Relaxed point defects in NaCa14B5N15 (P4/m)

Each is one defect in a periodic cell, named by the atoms that it adds and removes. Nearby atoms may have rearranged, and its site needn't be the most stable one. Unless it was free, the lattice is the bulk crystal's, which may come from another functional.

One N vacancy (B20Ca56N59Na4, net moment 1 μB), relaxed in r2SCAN:
139
Lattice="0 0 8.1277 11.1513 0.0121 8.1277 0.0241 22.354 16.2554" pbc="T T T"
Na 0 0 2.518
N 2.286 1.143 2.717
B 5.576 0.006 4.064
B 2.272 1.138 4.064
N 5.576 0.006 5.411
N 2.286 1.143 5.411
Na 0 0 5.61
Ca 4.5 2.259 5.845
Ca 1.098 3.307 5.86
Ca 5.576 0.006 8.128
N 7.946 1.069 8.128
Ca 2.426 1.216 8.128
N 4.517 2.22 8.128
N 1.077 3.182 8.128
Ca 6.688 3.405 8.128
Ca 3.361 4.511 8.128
N 5.569 5.568 8.128
N 2.219 6.649 8.128
Ca 1.081 8.969 8.128
N 0.012 11.177 8.128
Ca 7.87 1.113 10.399
Ca 4.5 2.259 10.41
Ca 1.098 3.307 10.395
Ca 8.92 4.533 10.404
Ca 5.574 5.623 10.387
Ca 2.224 6.712 10.393
Ca 3.281 10.091 10.398
Na 0.012 11.177 10.524
N 5.576 0.006 10.845
N 10.015 2.29 10.845
N 6.705 3.362 10.846
N 3.353 4.459 10.846
N 7.8 6.713 10.847
N 4.459 7.823 10.846
N 1.151 8.866 10.847
N 2.317 12.337 10.847
B 10.022 2.279 12.192
B 6.708 3.363 12.192
B 3.349 4.462 12.192
B 11.154 5.587 12.192
B 7.801 6.721 12.192
B 4.456 7.828 12.192
B 1.142 8.885 12.192
B 5.588 11.183 12.192
B 2.299 12.328 12.192
N 10.015 2.29 13.539
N 6.705 3.362 13.537
N 3.353 4.459 13.538
N 11.152 5.583 13.538
N 7.8 6.713 13.537
N 4.459 7.823 13.537
N 1.151 8.866 13.536
N 5.588 11.183 13.538
N 2.317 12.337 13.536
N 0.024 16.783 13.538
Na 0.012 11.177 13.859
Ca 7.87 1.113 13.984
Ca 8.92 4.533 13.979
Ca 5.574 5.623 13.996
Ca 2.224 6.712 13.99
Ca 10.057 7.908 13.985
Ca 6.682 8.97 13.992
Ca 3.281 10.091 13.985
Ca 4.493 13.396 13.992
Ca 1.118 14.458 13.985
Ca 9.948 2.435 16.255
N 8.917 4.481 16.255
Ca 11.142 5.659 16.255
Ca 7.808 6.759 16.255
N 10.036 7.817 16.255
Ca 4.446 7.855 16.255
N 6.673 8.945 16.255
N 3.29 10.07 16.255
Ca 8.962 10.066 16.255
Ca 5.588 11.183 16.255
Ca 2.214 12.3 16.255
N 7.885 12.296 16.255
N 4.502 13.421 16.255
N 1.139 14.55 16.255
Ca 6.73 14.511 16.255
Ca 3.368 15.607 16.255
Ca 0.033 16.707 16.255
N 2.259 17.885 16.255
Ca 1.227 19.931 16.255
Ca 10.057 7.908 18.526
Ca 6.682 8.97 18.519
Ca 7.894 12.275 18.525
Ca 4.493 13.396 18.519
Ca 1.118 14.458 18.526
Ca 8.952 15.654 18.52
Ca 5.601 16.743 18.515
Ca 2.256 17.833 18.532
Ca 3.306 21.253 18.526
N 11.152 5.583 18.973
N 8.858 10.029 18.975
N 5.588 11.183 18.973
N 10.024 13.5 18.975
N 6.717 14.543 18.974
N 3.375 15.653 18.974
N 0.024 16.783 18.973
N 7.823 17.907 18.973
N 4.471 19.004 18.974
N 1.16 20.076 18.972
B 8.877 10.038 20.319
B 10.034 13.481 20.319
B 6.72 14.538 20.319
B 3.374 15.645 20.319
B 0.021 16.779 20.319
B 7.827 17.904 20.319
B 4.467 19.003 20.319
B 1.153 20.087 20.319
N 8.858 10.029 21.664
N 10.024 13.5 21.664
N 6.717 14.543 21.665
N 3.375 15.653 21.664
N 7.823 17.907 21.665
N 4.471 19.004 21.665
N 1.16 20.076 21.666
Ca 7.894 12.275 22.113
Ca 8.952 15.654 22.118
Ca 5.601 16.743 22.124
Ca 2.256 17.833 22.107
Ca 10.077 19.059 22.116
Ca 6.675 20.107 22.101
Ca 3.306 21.253 22.112
Ca 10.094 13.397 24.383
N 8.956 15.717 24.383
N 5.606 16.798 24.383
Ca 7.814 17.856 24.383
Ca 4.487 18.961 24.383
N 10.098 19.184 24.383
N 6.658 20.146 24.383
Ca 8.749 21.15 24.383
N 3.229 21.297 24.383
Ca 10.077 19.059 26.651
Ca 6.675 20.107 26.665
N 8.89 21.223 27.1
B 8.903 21.228 28.447
N 8.89 21.223 29.794
